Relaxed surfaces of NiPt6Zn2 (I4/mmm)

Miller indices refer to the conventional cell with roughly a = 2.8 Å, c = 33.5 Å. A slab's termination, or an adsorbate's site, needn't be the most stable one. Unless it was free, the lattice is the bulk crystal's, which may come from another functional.

A (109) slab (4 Ni, 24 Pt and 8 Zn atoms, net moment 7 μB), relaxed in r2SCAN:
36
Lattice="2.7761 0 0 -1.388 20.8536 0 0 0 21.087" pbc="T T F"
Zn 0.001 5.556 7.054
Zn 0.001 19.433 7.096
Pt 0 0.864 7.224
Pt 1.389 3.291 7.188
Pt 1.388 7.832 7.211
Pt 1.389 17.158 7.242
Pt 0 10.27 7.313
Ni 1.388 12.47 7.287
Pt 0 14.728 7.267
Zn 0.001 3.896 9.328
Pt 1.389 6.147 9.308
Pt 1.388 20.04 9.341
Ni 1.388 10.861 9.424
Pt -0.001 13.097 9.415
Zn 0 17.798 9.373
Pt 1.388 1.665 9.558
Pt 0.001 8.632 9.556
Pt 1.388 15.561 9.605
Pt 1.388 4.527 11.482
Pt -0.001 11.455 11.531
Pt 1.388 18.423 11.529
Pt 1.388 0.048 11.746
Zn 0 2.29 11.714
Pt 0.001 6.991 11.672
Ni 1.388 9.226 11.663
Pt 1.387 13.941 11.779
Zn -0.001 16.192 11.759
Pt 1.387 2.93 13.845
Pt 0 5.36 13.82
Ni 1.388 7.618 13.8
Pt 0 9.818 13.774
Pt 1.388 12.256 13.876
Pt 1.387 16.797 13.899
Pt 0 19.224 13.863
Zn -0.001 0.655 13.991
Zn -0.001 14.531 14.033

A (109) slab with H added as an adsorbate (1 H, 8 Ni, 48 Pt and 16 Zn atoms, net moment 13.9 μB), relaxed in r2SCAN with the first 36 atoms held:
73
Lattice="5.5522 0 0 -1.388 20.8536 0 0 0 21.087" pbc="T T F"
Zn 0.001 5.556 5.804
Zn 2.777 5.556 5.804
Zn 0.001 19.433 5.846
Zn 2.777 19.433 5.846
Pt 1.389 3.291 5.938
Pt 4.165 3.291 5.938
Pt 0 0.864 5.974
Pt 2.777 0.864 5.974
Pt 1.388 7.832 5.961
Pt 4.164 7.832 5.961
Ni 1.388 12.47 6.037
Ni 4.164 12.47 6.037
Pt 0 14.728 6.017
Pt 2.776 14.728 6.017
Pt 1.389 17.158 5.992
Pt 4.165 17.158 5.992
Pt 0 10.27 6.063
Pt 2.777 10.27 6.063
Zn 0.001 3.896 8.078
Zn 2.777 3.896 8.078
Pt 1.389 6.147 8.058
Pt 4.165 6.147 8.058
Zn 0 17.798 8.123
Zn 2.776 17.798 8.123
Pt 1.388 20.04 8.091
Pt 4.164 20.04 8.091
Ni 1.388 10.861 8.174
Ni 4.164 10.861 8.174
Pt -0.001 13.097 8.165
Pt 2.775 13.097 8.165
Pt 1.388 1.665 8.308
Pt 4.164 1.665 8.308
Pt 0.001 8.632 8.306
Pt 2.777 8.632 8.306
Pt 1.388 15.561 8.355
Pt 4.164 15.561 8.355
Pt 1.39 4.54 10.249
Pt 4.166 4.54 10.24
Pt 0 11.457 10.277
Pt 2.777 11.457 10.277
Pt 1.388 18.422 10.278
Pt 4.165 18.422 10.278
Pt 0 6.995 10.425
Pt 2.778 6.996 10.425
Ni 1.389 9.23 10.411
Ni 4.165 9.229 10.41
Pt 1.389 0.048 10.496
Pt 4.165 0.045 10.494
Zn 0.001 2.292 10.46
Zn 2.777 2.292 10.46
Pt 1.388 13.939 10.527
Pt 4.164 13.94 10.527
Zn 0.001 16.189 10.512
Zn 2.776 16.19 10.511
Ni 1.39 7.638 12.543
Pt 0.002 9.828 12.525
Pt 2.776 9.828 12.525
Pt 1.389 2.903 12.59
Pt 4.166 2.884 12.584
Pt 0.039 5.335 12.6
Pt 2.74 5.336 12.6
Ni 4.166 7.657 12.551
Pt 1.389 12.255 12.626
Pt 4.165 12.258 12.626
Pt 0 19.212 12.611
Pt 2.777 19.213 12.608
Zn 0.002 0.637 12.746
Zn 2.776 0.636 12.746
Pt 1.39 16.793 12.653
Pt 4.165 16.793 12.653
Zn 0.001 14.533 12.784
Zn 2.777 14.532 12.784
H 4.166 5.893 13.484

A (109) slab with H added as an adsorbate (1 H, 8 Ni, 48 Pt and 16 Zn atoms, net moment 14 μB), relaxed in r2SCAN with the first 36 atoms held:
73
Lattice="5.5522 0 0 -1.388 20.8536 0 0 0 21.087" pbc="T T F"
Zn 0.001 5.556 5.804
Zn 2.777 5.556 5.804
Zn 0.001 19.433 5.846
Zn 2.777 19.433 5.846
Pt 1.389 3.291 5.938
Pt 4.165 3.291 5.938
Pt 0 0.864 5.974
Pt 2.777 0.864 5.974
Pt 1.388 7.832 5.961
Pt 4.164 7.832 5.961
Ni 1.388 12.47 6.037
Ni 4.164 12.47 6.037
Pt 0 14.728 6.017
Pt 2.776 14.728 6.017
Pt 1.389 17.158 5.992
Pt 4.165 17.158 5.992
Pt 0 10.27 6.063
Pt 2.777 10.27 6.063
Zn 0.001 3.896 8.078
Zn 2.777 3.896 8.078
Pt 1.389 6.147 8.058
Pt 4.165 6.147 8.058
Zn 0 17.798 8.123
Zn 2.776 17.798 8.123
Pt 1.388 20.04 8.091
Pt 4.164 20.04 8.091
Ni 1.388 10.861 8.174
Ni 4.164 10.861 8.174
Pt -0.001 13.097 8.165
Pt 2.775 13.097 8.165
Pt 1.388 1.665 8.308
Pt 4.164 1.665 8.308
Pt 0.001 8.632 8.306
Pt 2.777 8.632 8.306
Pt 1.388 15.561 8.355
Pt 4.164 15.561 8.355
Pt 1.389 4.525 10.23
Pt 4.165 4.524 10.23
Pt 2.776 11.449 10.277
Pt 0 11.45 10.277
Pt 1.395 18.438 10.297
Pt 4.158 18.438 10.297
Pt 0.001 6.986 10.421
Pt 2.777 6.984 10.42
Ni 1.389 9.221 10.413
Ni 4.164 9.221 10.413
Pt 1.388 0.03 10.474
Pt 4.165 0.054 10.507
Zn 0.005 2.287 10.468
Zn 2.773 2.287 10.468
Pt 1.386 13.935 10.527
Pt 4.166 13.935 10.527
Zn 0.001 16.2 10.503
Zn 2.777 16.188 10.512
Ni 1.387 7.607 12.549
Ni 4.167 7.607 12.548
Pt 0 9.807 12.526
Pt 2.777 9.804 12.526
Pt 1.39 2.922 12.6
Pt 4.166 2.923 12.598
Pt 0.002 5.347 12.569
Pt 2.777 5.347 12.569
Pt 1.389 12.237 12.621
Pt 4.164 12.237 12.621
Pt 1.392 16.767 12.647
Pt 4.163 16.767 12.647
Pt 2.778 19.201 12.616
Zn 0.007 0.645 12.727
Zn 2.773 0.645 12.728
Pt 0.003 19.188 12.703
Zn 0 14.509 12.783
Zn 2.776 14.51 12.777
H 0.005 19.23 14.256

A (109) slab with H added as an adsorbate (1 H, 8 Ni, 48 Pt and 16 Zn atoms, net moment 13.9 μB), relaxed in r2SCAN with the first 36 atoms held:
73
Lattice="5.5522 0 0 -1.388 20.8536 0 0 0 21.087" pbc="T T F"
Zn 0.001 5.556 5.804
Zn 2.777 5.556 5.804
Zn 0.001 19.433 5.846
Zn 2.777 19.433 5.846
Pt 1.389 3.291 5.938
Pt 4.165 3.291 5.938
Pt 0 0.864 5.974
Pt 2.777 0.864 5.974
Pt 1.388 7.832 5.961
Pt 4.164 7.832 5.961
Ni 1.388 12.47 6.037
Ni 4.164 12.47 6.037
Pt 0 14.728 6.017
Pt 2.776 14.728 6.017
Pt 1.389 17.158 5.992
Pt 4.165 17.158 5.992
Pt 0 10.27 6.063
Pt 2.777 10.27 6.063
Zn 0.001 3.896 8.078
Zn 2.777 3.896 8.078
Pt 1.389 6.147 8.058
Pt 4.165 6.147 8.058
Zn 0 17.798 8.123
Zn 2.776 17.798 8.123
Pt 1.388 20.04 8.091
Pt 4.164 20.04 8.091
Ni 1.388 10.861 8.174
Ni 4.164 10.861 8.174
Pt -0.001 13.097 8.165
Pt 2.775 13.097 8.165
Pt 1.388 1.665 8.308
Pt 4.164 1.665 8.308
Pt 0.001 8.632 8.306
Pt 2.777 8.632 8.306
Pt 1.388 15.561 8.355
Pt 4.164 15.561 8.355
Pt 1.388 4.539 10.229
Pt 4.167 4.538 10.228
Pt 2.776 11.426 10.274
Pt 0 11.46 10.306
Pt 1.388 18.427 10.279
Pt 4.165 18.426 10.278
Pt 2.777 7.004 10.441
Ni 1.384 9.241 10.414
Ni 4.168 9.241 10.414
Pt 1.389 0.051 10.495
Pt 4.165 0.051 10.496
Zn 0.001 2.297 10.466
Zn 2.777 2.298 10.465
Pt 0.001 7.042 10.46
Pt 1.39 13.936 10.523
Pt 4.162 13.937 10.524
Zn 0.001 16.19 10.511
Zn 2.776 16.191 10.511
Pt 2.776 9.811 12.53
Pt 1.391 2.921 12.599
Pt 4.164 2.921 12.599
Pt 0.001 5.329 12.552
Pt 2.778 5.327 12.568
Ni 1.367 7.606 12.551
Ni 4.188 7.606 12.55
Pt 0 9.903 12.615
Pt 1.401 12.264 12.627
Pt 4.152 12.263 12.627
Pt 0 19.222 12.611
Pt 2.777 19.22 12.612
Zn 0.001 0.651 12.743
Zn 2.777 0.651 12.743
Pt 1.388 16.801 12.653
Pt 4.165 16.803 12.651
Zn 0 14.535 12.78
Zn 2.777 14.545 12.788
H 0.001 8.436 13.475

A (109) slab with O added as an adsorbate (8 Ni, 1 O, 48 Pt and 16 Zn atoms, net moment 13.8 μB), relaxed in r2SCAN with the first 36 atoms held:
73
Lattice="5.5522 0 0 -1.388 20.8536 0 0 0 21.087" pbc="T T F"
Zn 0.001 5.556 5.804
Zn 2.777 5.556 5.804
Zn 0.001 19.433 5.846
Zn 2.777 19.433 5.846
Pt 1.389 3.291 5.938
Pt 4.165 3.291 5.938
Pt 0 0.864 5.974
Pt 2.777 0.864 5.974
Pt 1.388 7.832 5.961
Pt 4.164 7.832 5.961
Ni 1.388 12.47 6.037
Ni 4.164 12.47 6.037
Pt 0 14.728 6.017
Pt 2.776 14.728 6.017
Pt 1.389 17.158 5.992
Pt 4.165 17.158 5.992
Pt 0 10.27 6.063
Pt 2.777 10.27 6.063
Zn 0.001 3.896 8.078
Zn 2.777 3.896 8.078
Pt 1.389 6.147 8.058
Pt 4.165 6.147 8.058
Zn 0 17.798 8.123
Zn 2.776 17.798 8.123
Pt 1.388 20.04 8.091
Pt 4.164 20.04 8.091
Ni 1.388 10.861 8.174
Ni 4.164 10.861 8.174
Pt -0.001 13.097 8.165
Pt 2.775 13.097 8.165
Pt 1.388 1.665 8.308
Pt 4.164 1.665 8.308
Pt 0.001 8.632 8.306
Pt 2.777 8.632 8.306
Pt 1.388 15.561 8.355
Pt 4.164 15.561 8.355
Pt 1.389 4.535 10.221
Pt 4.165 4.535 10.221
Pt 2.776 11.428 10.274
Pt 0 11.451 10.308
Pt 1.388 18.427 10.276
Pt 4.165 18.426 10.275
Ni 1.379 9.24 10.426
Ni 4.174 9.24 10.426
Pt 1.388 0.048 10.495
Pt 4.165 0.049 10.497
Zn 0 2.293 10.463
Zn 2.776 2.292 10.462
Pt 0 7.045 10.491
Pt 2.776 7.012 10.463
Pt 1.39 13.943 10.519
Pt 4.161 13.943 10.519
Zn 0 16.193 10.512
Zn 2.776 16.194 10.511
Pt 0 5.251 12.534
Pt 2.776 9.869 12.532
Pt 1.392 2.882 12.601
Pt 4.161 2.883 12.6
Pt 2.777 5.27 12.559
Ni 1.426 7.554 12.601
Ni 4.128 7.553 12.6
Pt 1.397 12.307 12.631
Pt 4.154 12.305 12.631
Pt 0 19.22 12.612
Pt 2.777 19.215 12.613
Pt 0.001 10.001 12.653
Pt 1.389 16.81 12.654
Pt 4.165 16.811 12.653
Zn 0 0.63 12.754
Zn 2.777 0.629 12.755
Zn -0.001 14.557 12.787
Zn 2.777 14.566 12.795
O 0.001 8.229 13.584
